Relaxed structures: P4/mmm TaRu(101) on P4/mmm NbRu(101)

1 cell of TaRu(101) on 1 of NbRu(101), with [010] along [010]; the film is strained by +0.3% and −0.1% in the plane and +0.1% along its normal. The learned potential PET-MAD placed the film on the substrate, for up to three pairs of terminations. DFT then relaxed up to 6 Å on each side of the interface, with the rest of the substrate held and the rest of the film rigid, and the same atoms of each slab alone.

The interface (6 Nb, 12 Ru and 6 Ta atoms), relaxed in r2SCAN+rVV10:
24
Lattice="3.0387 0 0 0 4.559 0 0 0 38.4" pbc="T T F"
Nb 0.001 3.106 6.749
Ru 1.526 0.832 6.982
Ru 1.518 3.11 8.966
Nb 0.002 0.823 9.053
Ru 1.519 0.763 11.298
Nb 0 3.042 11.298
Ru 1.516 3.035 13.514
Nb 3.032 0.753 13.556
Ru 1.508 0.744 15.627
Nb 3.034 2.987 15.944
Nb 3.009 0.148 17.931
Ru 1.497 2.392 18.192
Ru 1.491 0.079 20.344
Ta 3.011 2.371 20.287
Ru 1.49 2.371 22.452
Ta 3.009 0.137 22.631
Ta 3.006 2.873 24.734
Ru 1.488 0.651 24.974
Ta 3.007 0.667 27.082
Ru 1.487 2.946 27.082
Ru 1.485 0.731 29.346
Ta 3.006 3.005 29.36
Ru 1.49 3.016 31.397
Ta 3.006 0.73 31.606

The strained slab of P4/mmm TaRu(101) alone (6 Ru and 6 Ta atoms), relaxed in r2SCAN+rVV10:
12
Lattice="3.0387 0 0 0 4.559 0 0 0 25.6" pbc="T T F"
Ta 2.975 2.499 7.144
Ru 1.455 0.196 7.347
Ru 1.456 2.467 9.308
Ta 2.975 0.235 9.436
Ta 2.971 2.967 11.621
Ru 1.454 0.741 11.821
Ta 2.972 0.794 13.945
Ru 1.452 3.074 13.945
Ru 1.45 0.859 16.209
Ta 2.971 3.132 16.224
Ru 1.455 3.143 18.261
Ta 2.971 0.857 18.469
